Relaxed structures from a DFT study of TiCl4 adsorbed on amorphous InGaZnO4 with 6.9 OH per nm²

They can include metastable forms and reference structures, such as a clean host or a free molecule. Learned potentials proposed many of the starting structures, and made any amorphous part.

A slab (Cl4Ga12H14In12O55TiZn12), relaxed in r2SCAN+rVV10 with the first 49 atoms held:
110
Lattice="10.829 0 0 0.3179 10.7511 0 0 0 33" pbc="T T F"
H 6.159 1.301 5.038
H 9.985 6.903 5
O 6.706 1.677 5.732
H 1.831 8.44 5.737
O 10.09 6.826 5.95
H 6.772 5.285 6.134
O 8.868 9.608 6.05
O 2.513 8.651 6.381
H 3.297 10.146 6.561
Zn 3.717 7.121 6.902
Zn 6.086 3.032 7.03
O 6.423 4.947 6.963
O 2.601 5.678 7.016
In 7.698 0.346 7.124
Zn 0.766 6.134 7.088
Ga 9.493 8.29 7.071
O 3.888 10.652 7.162
O 5.386 7.717 7.442
O 4.489 2.702 8.114
O 0.259 7.92 8.051
O 1.716 3.176 8.243
Zn 1.709 9.127 8.236
Ga 4.83 9.322 8.173
O 7.258 2.042 8.269
In 2.622 1.39 8.402
H 9.552 5.044 8.396
O 10.501 5.272 8.447
O 8.415 7.617 8.45
O 6.345 10.305 8.376
In 3.377 4.463 8.578
In 6.727 6.307 8.645
O 9.246 10.389 8.787
O 0.994 0.127 8.881
O 3.435 8.629 9.243
In 5.629 1.426 9.6
O 8.09 4.944 9.619
O 4.987 5.459 9.582
Ga 10.218 0.599 9.681
O 9.913 2.411 9.734
Zn 8.079 2.971 9.749
In 10.23 7.105 9.838
In 7.68 9.351 9.783
In 0.573 3.853 9.89
O 3.678 0.929 10.12
O 2.184 5.177 10.183
Zn 4.381 7.154 10.381
O 6.287 7.765 10.385
O 6.467 2.804 10.964
Zn 2.419 8.977 10.968
O 0.566 8.512 10.888
O 6.583 0.092 10.962
O 10.403 5.515 11.2
O 1.541 2.356 11.287
Zn 5.675 4.596 11.284
Ga 8.675 4.965 11.439
O 8.786 8.317 11.353
O 10.012 0.356 11.542
Ga 2.93 1.218 11.823
O 3.261 7.342 11.867
Ga 10.239 9.333 12.066
O 8.912 3.279 12.197
O 7.153 5.701 12.176
Ga 7.162 7.555 12.167
In 2.257 5.456 12.253
O 2.897 10.2 12.351
In 6.505 1.309 12.568
In 10.763 2.176 12.613
O 4.215 4.641 12.627
O 4.404 1.701 12.877
Zn 4.033 8.625 13.111
O 5.887 8.645 13.075
O 0.986 4.11 13.541
O 1.122 6.716 13.606
Ga 4.721 3.317 13.75
O 10.649 9.652 13.848
O 1.449 1.343 13.927
O 7.385 0.079 13.989
O 6.558 2.98 13.989
Ga 8.345 3.403 13.991
O 8.14 7.827 13.96
H 1.742 7.333 14.072
Zn 1.823 10.215 14.098
O 9.101 5.012 14.392
Ga 6.991 9.215 14.415
O 9.609 2.157 14.523
Zn 9.168 0.342 14.646
Ga 10.947 5.493 14.628
O 2.781 8.525 14.579
In 1.639 2.878 15.232
Ga 8.37 6.502 15.23
O 3.747 3.318 15.34
H 3.087 8.456 15.494
Zn 10.621 8.562 15.451
O 10.123 6.843 15.807
H 4.133 2.689 15.97
O 1.032 4.707 16.086
O 6.985 6.032 16.243
O 6.799 9.136 16.243
O 1.082 9.875 16.186
O 9.194 9.975 16.443
Cl 3.753 0.294 16.494
H 6.55 6.806 16.615
H 6.052 9.655 16.578
H 8.211 9.7 16.574
H 0.684 4.841 16.973
H 9.604 10.216 17.292
Cl 1.206 1.965 17.542
Ti 2.026 10.278 17.53
Cl 3.069 8.317 17.975
Cl 0.482 10.153 19.189

A slab (Cl4Ga12H14In12O55TiZn12), relaxed in r2SCAN+rVV10 with the first 49 atoms held:
110
Lattice="10.829 0 0 0.3179 10.7511 0 0 0 33" pbc="T T F"
H 6.159 1.301 5.038
H 9.985 6.903 5
O 6.706 1.677 5.732
H 1.831 8.44 5.737
O 10.09 6.826 5.95
H 6.772 5.285 6.134
O 8.868 9.608 6.05
O 2.513 8.651 6.381
H 3.297 10.146 6.561
Zn 3.717 7.121 6.902
Zn 6.086 3.032 7.03
O 6.423 4.947 6.963
O 2.601 5.678 7.016
In 7.698 0.346 7.124
Zn 0.766 6.134 7.088
Ga 9.493 8.29 7.071
O 3.888 10.652 7.162
O 5.386 7.717 7.442
O 4.489 2.702 8.114
O 0.259 7.92 8.051
O 1.716 3.176 8.243
Zn 1.709 9.127 8.236
Ga 4.83 9.322 8.173
O 7.258 2.042 8.269
In 2.622 1.39 8.402
H 9.552 5.044 8.396
O 10.501 5.272 8.447
O 8.415 7.617 8.45
O 6.345 10.305 8.376
In 3.377 4.463 8.578
In 6.727 6.307 8.645
O 9.246 10.389 8.787
O 0.994 0.127 8.881
O 3.435 8.629 9.243
In 5.629 1.426 9.6
O 8.09 4.944 9.619
O 4.987 5.459 9.582
Ga 10.218 0.599 9.681
O 9.913 2.411 9.734
Zn 8.079 2.971 9.749
In 10.23 7.105 9.838
In 7.68 9.351 9.783
In 0.573 3.853 9.89
O 3.678 0.929 10.12
O 2.184 5.177 10.183
Zn 4.381 7.154 10.381
O 6.287 7.765 10.385
O 6.467 2.804 10.964
Zn 2.419 8.977 10.968
O 6.592 0.108 10.945
O 0.565 8.498 10.904
Zn 5.701 4.604 11.248
O 10.422 5.513 11.206
O 1.523 2.381 11.293
Ga 8.691 4.979 11.424
O 8.786 8.315 11.366
O 10.025 0.351 11.562
Ga 2.892 1.225 11.783
O 3.243 7.363 11.868
Ga 10.247 9.317 12.095
O 8.924 3.293 12.225
O 7.176 5.685 12.189
Ga 7.146 7.564 12.199
In 2.233 5.478 12.257
O 2.843 10.235 12.333
O 4.198 4.681 12.516
In 6.349 1.258 12.58
In 10.749 2.203 12.618
O 4.285 1.748 12.909
O 5.853 8.646 13.006
Zn 4.011 8.612 13.16
O 0.939 4.062 13.608
Ga 4.665 3.4 13.686
O 1.214 6.644 13.729
O 6.461 2.994 13.944
Ga 8.189 3.498 13.928
O 10.645 9.595 13.901
O 7.133 0.045 14.013
O 1.247 1.34 14.012
O 8.044 7.805 13.989
Zn 1.75 10.228 14.034
H 1.764 7.31 14.197
O 9.279 2.04 14.537
O 9.088 4.936 14.512
Ga 6.84 9.148 14.526
Zn 8.926 0.123 14.623
Ga 10.974 5.443 14.739
O 2.785 8.699 14.66
O 3.709 3.662 15.236
In 1.711 2.833 15.329
Ga 8.357 6.494 15.259
H 9.791 2.186 15.385
H 3.259 8.795 15.497
Zn 10.447 8.604 15.659
O 10.118 6.787 15.804
O 5.681 8.846 15.887
H 4.196 3.504 16.054
O 8.818 9.633 16.083
O 1.072 4.647 16.205
O 6.925 6.068 16.232
H 6.333 6.83 16.311
O 10.786 2.038 16.584
H 5.869 9.372 16.67
Cl 2.827 1.266 17.035
H 8.825 10.011 16.976
H 0.622 4.663 17.056
Cl 1.136 9.528 17.174
Ti 0.426 1.09 17.905
Cl 9.265 0.431 18.77
Cl 1.02 2.458 19.552

A slab (Cl4Ga12H14In12O55TiZn12), relaxed in r2SCAN+rVV10 with the first 49 atoms held:
110
Lattice="10.829 0 0 0.3179 10.7511 0 0 0 33" pbc="T T F"
H 6.159 1.301 5.038
H 9.985 6.903 5
O 6.706 1.677 5.732
H 1.831 8.44 5.737
O 10.09 6.826 5.95
H 6.772 5.285 6.134
O 8.868 9.608 6.05
O 2.513 8.651 6.381
H 3.297 10.146 6.561
Zn 3.717 7.121 6.902
Zn 6.086 3.032 7.03
O 6.423 4.947 6.963
O 2.601 5.678 7.016
In 7.698 0.346 7.124
Zn 0.766 6.134 7.088
Ga 9.493 8.29 7.071
O 3.888 10.652 7.162
O 5.386 7.717 7.442
O 4.489 2.702 8.114
O 0.259 7.92 8.051
O 1.716 3.176 8.243
Zn 1.709 9.127 8.236
Ga 4.83 9.322 8.173
O 7.258 2.042 8.269
In 2.622 1.39 8.402
H 9.552 5.044 8.396
O 10.501 5.272 8.447
O 8.415 7.617 8.45
O 6.345 10.305 8.376
In 3.377 4.463 8.578
In 6.727 6.307 8.645
O 9.246 10.389 8.787
O 0.994 0.127 8.881
O 3.435 8.629 9.243
In 5.629 1.426 9.6
O 8.09 4.944 9.619
O 4.987 5.459 9.582
Ga 10.218 0.599 9.681
O 9.913 2.411 9.734
Zn 8.079 2.971 9.749
In 10.23 7.105 9.838
In 7.68 9.351 9.783
In 0.573 3.853 9.89
O 3.678 0.929 10.12
O 2.184 5.177 10.183
Zn 4.381 7.154 10.381
O 6.287 7.765 10.385
O 6.467 2.804 10.964
Zn 2.419 8.977 10.968
O 0.567 8.508 10.896
O 6.569 0.088 10.967
O 10.406 5.513 11.197
O 1.541 2.362 11.287
Zn 5.688 4.602 11.271
Ga 8.68 4.966 11.437
O 8.788 8.322 11.354
O 10.021 0.349 11.55
Ga 2.928 1.224 11.821
O 3.253 7.339 11.861
Ga 10.249 9.326 12.083
O 8.913 3.28 12.192
O 7.161 5.703 12.177
Ga 7.164 7.556 12.166
In 2.258 5.444 12.252
O 2.909 10.204 12.343
In 6.481 1.31 12.57
In 10.764 2.184 12.616
O 4.231 4.662 12.599
O 4.38 1.725 12.9
Zn 4.023 8.617 13.109
O 5.876 8.628 13.083
O 0.972 4.085 13.552
O 1.111 6.683 13.597
Ga 4.726 3.344 13.741
O 1.441 1.331 13.927
O 8.145 7.832 13.949
O 10.672 9.636 13.877
O 7.377 0.073 13.972
O 6.554 2.99 13.977
Ga 8.342 3.396 13.984
H 1.714 7.335 14.04
Zn 1.834 10.213 14.088
O 9.096 4.999 14.406
Ga 6.987 9.211 14.409
O 9.597 2.146 14.518
O 2.728 8.509 14.544
Zn 9.167 0.328 14.612
Ga 10.946 5.472 14.637
Ga 8.366 6.503 15.215
In 1.643 2.847 15.251
O 3.71 3.454 15.295
H 3.048 8.395 15.455
Zn 10.657 8.555 15.509
O 10.114 6.832 15.805
H 3.881 4.223 15.851
O 1.058 4.704 16.102
Cl 3.781 0.306 16.207
O 6.934 6.067 16.19
O 6.827 9.141 16.244
O 1.099 9.733 16.403
O 9.187 9.989 16.415
H 8.192 9.715 16.545
H 6.545 6.856 16.585
H 6.064 9.638 16.578
H 0.678 4.821 16.979
H 9.57 10.322 17.237
Cl 1.217 1.857 17.494
Ti 2.327 10.174 17.489
Cl 3.475 8.185 17.635
Cl 1.533 10.141 19.577

A slab (Cl4Ga12H14In12O55TiZn12), relaxed in r2SCAN+rVV10 with the first 49 atoms held:
110
Lattice="10.829 0 0 0.3179 10.7511 0 0 0 33" pbc="T T F"
H 6.159 1.301 5.038
H 9.985 6.903 5
O 6.706 1.677 5.732
H 1.831 8.44 5.737
O 10.09 6.826 5.95
H 6.772 5.285 6.134
O 8.868 9.608 6.05
O 2.513 8.651 6.381
H 3.297 10.146 6.561
Zn 3.717 7.121 6.902
Zn 6.086 3.032 7.03
O 6.423 4.947 6.963
O 2.601 5.678 7.016
In 7.698 0.346 7.124
Zn 0.766 6.134 7.088
Ga 9.493 8.29 7.071
O 3.888 10.652 7.162
O 5.386 7.717 7.442
O 4.489 2.702 8.114
O 0.259 7.92 8.051
O 1.716 3.176 8.243
Zn 1.709 9.127 8.236
Ga 4.83 9.322 8.173
O 7.258 2.042 8.269
In 2.622 1.39 8.402
H 9.552 5.044 8.396
O 10.501 5.272 8.447
O 8.415 7.617 8.45
O 6.345 10.305 8.376
In 3.377 4.463 8.578
In 6.727 6.307 8.645
O 9.246 10.389 8.787
O 0.994 0.127 8.881
O 3.435 8.629 9.243
In 5.629 1.426 9.6
O 8.09 4.944 9.619
O 4.987 5.459 9.582
Ga 10.218 0.599 9.681
O 9.913 2.411 9.734
Zn 8.079 2.971 9.749
In 10.23 7.105 9.838
In 7.68 9.351 9.783
In 0.573 3.853 9.89
O 3.678 0.929 10.12
O 2.184 5.177 10.183
Zn 4.381 7.154 10.381
O 6.287 7.765 10.385
O 6.467 2.804 10.964
Zn 2.419 8.977 10.968
O 6.649 0.125 10.942
O 0.594 8.455 10.915
O 1.528 2.354 11.098
O 10.389 5.535 11.223
Zn 5.682 4.587 11.278
Ga 8.658 4.987 11.431
O 8.813 8.332 11.377
O 10.016 0.318 11.534
Ga 2.884 1.212 11.847
O 3.311 7.337 11.919
Ga 10.31 9.308 12.107
O 8.891 3.303 12.194
O 7.151 5.721 12.19
Ga 7.179 7.576 12.156
In 2.298 5.445 12.262
O 2.955 10.125 12.333
In 10.735 2.182 12.428
In 6.54 1.269 12.584
O 4.208 4.527 12.58
O 4.433 1.571 12.956
O 6.023 8.79 12.995
Zn 4.141 8.636 13.097
O 1.664 1.432 13.448
O 0.908 4.086 13.497
Ga 4.697 3.227 13.747
O 1.371 6.626 13.856
O 10.874 9.599 13.868
O 6.561 2.959 14.011
Ga 8.37 3.326 13.992
O 8.158 7.785 13.995
O 7.481 0.123 14.068
Zn 1.867 10.376 14.095
O 9.723 2.103 14.425
Ga 7.109 9.25 14.42
H 2.104 6.853 14.458
O 9.043 4.902 14.596
H 4.216 10.634 14.633
Ga 0.164 5.362 14.697
Zn 9.309 0.306 14.836
O 3.789 9.78 14.83
In 1.477 2.632 15.09
Cl 4.206 6.846 15.153
O 3.58 3.285 15.257
Ga 8.513 6.533 15.268
Zn 10.829 8.496 15.502
H 3.588 4.156 15.679
O 10.259 6.732 15.788
O 1.025 0.757 15.91
O 6.194 8.901 16.048
O 0.948 4.36 16.157
O 9.364 9.669 16.159
H 6.665 7.971 16.395
O 7.297 6.783 16.629
Ti 4.378 8.923 16.561
H 1.456 0.449 16.716
H 6.603 6.126 16.744
Cl 1.891 8.569 16.873
H 0.521 4.443 17.013
H 9.339 9.9 17.091
Cl 4.019 0.216 17.504
Cl 4.68 7.683 18.397

A slab (Cl4Ga12H14In12O55TiZn12), relaxed in r2SCAN+rVV10 with the first 49 atoms held:
110
Lattice="10.829 0 0 0.3179 10.7511 0 0 0 33" pbc="T T F"
H 6.159 1.301 5.038
H 9.985 6.903 5
O 6.706 1.677 5.732
H 1.831 8.44 5.737
O 10.09 6.826 5.95
H 6.772 5.285 6.134
O 8.868 9.608 6.05
O 2.513 8.651 6.381
H 3.297 10.146 6.561
Zn 3.717 7.121 6.902
Zn 6.086 3.032 7.03
O 6.423 4.947 6.963
O 2.601 5.678 7.016
In 7.698 0.346 7.124
Zn 0.766 6.134 7.088
Ga 9.493 8.29 7.071
O 3.888 10.652 7.162
O 5.386 7.717 7.442
O 4.489 2.702 8.114
O 0.259 7.92 8.051
O 1.716 3.176 8.243
Zn 1.709 9.127 8.236
Ga 4.83 9.322 8.173
O 7.258 2.042 8.269
In 2.622 1.39 8.402
H 9.552 5.044 8.396
O 10.501 5.272 8.447
O 8.415 7.617 8.45
O 6.345 10.305 8.376
In 3.377 4.463 8.578
In 6.727 6.307 8.645
O 9.246 10.389 8.787
O 0.994 0.127 8.881
O 3.435 8.629 9.243
In 5.629 1.426 9.6
O 8.09 4.944 9.619
O 4.987 5.459 9.582
Ga 10.218 0.599 9.681
O 9.913 2.411 9.734
Zn 8.079 2.971 9.749
In 10.23 7.105 9.838
In 7.68 9.351 9.783
In 0.573 3.853 9.89
O 3.678 0.929 10.12
O 2.184 5.177 10.183
Zn 4.381 7.154 10.381
O 6.287 7.765 10.385
O 6.467 2.804 10.964
Zn 2.419 8.977 10.968
O 0.557 8.515 10.879
O 6.576 0.077 10.969
O 1.54 2.366 11.148
O 10.407 5.532 11.202
Zn 5.676 4.566 11.273
Ga 8.681 4.987 11.416
O 8.76 8.312 11.449
O 9.966 0.325 11.524
Ga 2.909 1.212 11.888
O 3.289 7.327 11.901
Ga 7.101 7.548 12.085
Ga 10.268 9.322 12.103
O 8.965 3.341 12.218
In 2.319 5.439 12.242
O 7.199 5.719 12.21
O 3.044 10.125 12.321
In 10.744 2.126 12.452
In 6.449 1.195 12.635
O 4.249 4.622 12.611
O 4.416 1.76 12.937
O 5.971 8.517 13.144
Zn 4.066 8.621 13.17
O 1.583 1.296 13.492
O 0.991 4.029 13.521
O 1.06 6.602 13.585
Ga 4.848 3.397 13.821
O 10.718 9.539 13.88
O 6.649 2.857 14.003
Ga 8.414 3.324 13.994
O 7.746 10.69 14.027
H 1.559 7.276 14.091
Zn 1.811 10.262 14.211
O 9.716 2.086 14.453
O 8.207 7.724 14.48
O 9.034 4.965 14.643
Ga 10.908 5.292 14.562
Ga 6.949 9.148 14.591
O 2.812 8.652 14.697
Zn 9.19 0.308 14.819
O 6.024 5.419 14.949
In 1.645 2.609 15.067
Zn 9.936 8.322 15.24
O 3.676 3.282 15.3
H 5.38 6.021 15.344
Ga 7.681 6.131 15.282
H 3.29 8.665 15.535
H 3.748 4.039 15.901
O 5.75 8.971 15.927
O 1.305 0.777 16.03
O 10.826 6.746 15.965
O 0.731 4.269 16.201
O 9.38 9.841 16.322
H 10.811 3.944 16.722
Cl 3.2 6.064 16.843
H 6.136 9.033 16.805
H 1.665 0.567 16.896
H 9.918 10.011 17.101
Ti 1.025 6.391 17.353
Cl 7.905 6.406 17.432
Cl 1.174 8.437 18.219
Cl 0.187 5.223 19.033

A slab (Ga12H14In12O55Zn12), relaxed in r2SCAN+rVV10 with the first 49 atoms held:
105
Lattice="10.829 0 0 0.3179 10.7511 0 0 0 29" pbc="T T F"
H 6.159 1.301 5.038
H 9.985 6.903 5
O 6.706 1.677 5.732
H 1.831 8.44 5.737
O 10.09 6.826 5.95
H 6.772 5.285 6.134
O 8.868 9.608 6.05
O 2.513 8.651 6.381
H 3.297 10.146 6.561
Zn 3.717 7.121 6.902
Zn 6.086 3.032 7.03
O 6.423 4.947 6.963
O 2.601 5.678 7.016
In 7.698 0.346 7.124
Zn 0.766 6.134 7.088
Ga 9.493 8.29 7.071
O 3.888 10.652 7.162
O 5.386 7.717 7.442
O 4.489 2.702 8.114
O 0.259 7.92 8.051
O 1.716 3.176 8.243
Zn 1.709 9.127 8.236
Ga 4.83 9.322 8.173
O 7.258 2.042 8.269
In 2.622 1.39 8.402
H 9.552 5.044 8.396
O 10.501 5.272 8.447
O 8.415 7.617 8.45
O 6.345 10.305 8.376
In 3.377 4.463 8.578
In 6.727 6.307 8.645
O 9.246 10.389 8.787
O 0.994 0.127 8.881
O 3.435 8.629 9.243
In 5.629 1.426 9.6
O 8.09 4.944 9.619
O 4.987 5.459 9.582
Ga 10.218 0.599 9.681
O 9.913 2.411 9.734
Zn 8.079 2.971 9.749
In 10.23 7.105 9.838
In 7.68 9.351 9.783
In 0.573 3.853 9.89
O 3.678 0.929 10.12
O 2.184 5.177 10.183
Zn 4.381 7.154 10.381
O 6.287 7.765 10.385
O 6.467 2.804 10.964
Zn 2.419 8.977 10.968
O 0.585 8.575 10.676
O 6.609 0.106 10.968
O 10.398 5.541 11.217
O 1.527 2.343 11.271
Zn 5.703 4.603 11.268
O 8.793 8.29 11.331
Ga 8.672 4.995 11.432
O 9.974 0.308 11.544
Ga 2.929 1.191 11.843
O 3.298 7.373 11.917
Ga 10.307 9.253 12
O 8.871 3.293 12.195
O 7.163 5.726 12.198
Ga 7.158 7.583 12.162
In 2.343 5.48 12.273
O 2.907 10.188 12.335
In 10.674 2.103 12.494
In 6.615 1.324 12.572
O 4.263 4.601 12.612
O 4.451 1.644 12.906
O 5.938 8.736 13.055
Zn 4.048 8.755 13.138
O 0.871 4.204 13.418
O 0.295 8.896 13.529
Ga 4.74 3.263 13.734
O 1.511 1.311 13.768
O 7.646 0.138 13.977
O 6.588 2.986 14.029
Ga 8.38 3.454 14.001
O 8.163 7.873 13.996
O 1.791 6.377 14.179
Zn 1.607 10.206 14.195
H 2.002 7.317 14.336
Ga 7.093 9.332 14.359
O 9.729 2.276 14.515
O 9.102 5.053 14.476
Ga 0.179 5.531 14.681
O 2.985 8.865 14.782
In 1.458 2.885 14.947
Zn 9.202 0.533 15.147
O 3.58 3.327 15.242
Ga 8.425 6.575 15.268
Zn 10.62 8.632 15.383
H 3.336 8.767 15.669
H 3.688 4.141 15.751
O 10.218 6.881 15.78
O 11.052 10.372 15.809
O 6.538 9.371 16.126
O 0.79 4.38 16.204
H 5.694 9.821 16.228
O 7.114 6.351 16.463
H 6.678 7.201 16.607
H 10.895 4.184 16.808
H 7.682 10.469 16.785
O 8.106 0.359 16.948
H 9.054 10.666 17.528
